Relaxed structures: Si0.25Ge0.75/Si0.6875Ge0.3125 on Si0.75Ge0.25(001)

Each layer is strained to the substrate's lattice, and an alloy is one quasirandom cell.

A superlattice of the two layers (Ge54Si42), relaxed in r2SCAN:
96
Lattice="7.7584 0 0 0 7.7584 0 0 0 33.4912" pbc="T T T"
Ge 0.004 0 0.698
Ge 3.877 0.021 0.716
Ge 0.001 3.879 0.685
Ge 3.881 3.86 0.703
Ge 1.934 3.866 2.132
Ge 5.827 3.903 2.143
Ge 1.938 0.015 2.15
Ge 5.822 7.736 2.162
Ge 1.954 1.947 3.602
Ge 5.806 1.951 3.583
Ge 1.934 5.813 3.55
Si 5.825 5.809 3.555
Ge 7.753 1.945 5.035
Si 3.886 1.971 4.988
Ge 3.903 5.785 4.952
Ge 7.735 5.812 4.981
Ge 3.889 0.016 6.343
Si 0.015 3.896 6.404
Si 3.864 3.864 6.369
Si 7.749 7.74 6.381
Si 1.948 3.887 7.735
Ge 5.81 3.909 7.764
Ge 5.836 7.726 7.787
Ge 1.923 7.751 7.756
Ge 5.821 1.944 9.179
Ge 1.937 1.971 9.156
Ge 1.968 5.787 9.177
Si 5.793 5.811 9.199
Ge 0 1.948 10.607
Ge 3.879 1.944 10.603
Si 3.902 5.813 10.574
Ge 7.735 5.809 10.581
Ge 3.89 3.916 12.008
Ge 7.749 3.883 12.042
Ge 3.886 7.72 11.996
Ge 7.752 7.753 12.028
Ge 1.947 3.887 13.446
Ge 1.95 7.75 13.44
Ge 5.811 3.905 13.484
Ge 5.809 7.733 13.478
Ge 1.973 1.938 14.878
Ge 5.786 1.942 14.908
Ge 1.935 5.821 14.881
Si 5.822 5.817 14.887
Ge 0.012 1.938 16.309
Si 3.866 1.957 16.312
Ge 3.903 5.799 16.285
Ge 7.733 5.82 16.307
Si 0.001 0.001 17.699
Ge 3.877 0.018 17.704
Si 0.025 3.877 17.692
Si 3.851 3.861 17.674
Si 5.85 0.011 19.049
Ge 5.813 3.866 19.036
Si 1.942 3.899 19.052
Si 1.907 7.737 19.064
Ge 1.934 1.936 20.441
Si 1.914 5.821 20.418
Ge 5.846 5.845 20.437
Ge 5.823 1.91 20.476
Si 3.871 1.902 21.842
Si 0.007 1.955 21.848
Si 0.028 5.803 21.818
Ge 3.849 5.86 21.818
Si 3.871 0.022 23.242
Si 0.005 3.884 23.169
Ge 3.875 3.859 23.189
Ge 0.008 7.753 23.219
Si 1.96 0.003 24.603
Si 5.799 0.001 24.599
Ge 1.906 3.878 24.599
Ge 5.853 3.881 24.592
Si 1.933 1.914 25.961
Si 5.825 1.919 25.967
Si 1.936 5.846 25.958
Si 5.821 5.842 25.962
Si 0.007 1.923 27.31
Si 3.871 1.957 27.293
Si 0.004 5.837 27.307
Si 3.875 5.803 27.288
Si 0.029 3.879 28.625
Si 3.848 3.884 28.641
Si 0.005 0.003 28.674
Ge 3.874 7.755 28.674
Si 5.846 0.004 30.021
Si 1.931 3.898 30.012
Ge 5.825 3.876 29.985
Si 1.912 7.741 30.046
Ge 1.936 1.945 31.417
Ge 5.822 1.92 31.426
Si 1.907 5.814 31.384
Ge 5.853 5.839 31.407
Si 3.882 1.937 32.805
Si 7.757 1.939 32.808
Si 0.031 5.819 32.792
Ge 3.848 5.822 32.773
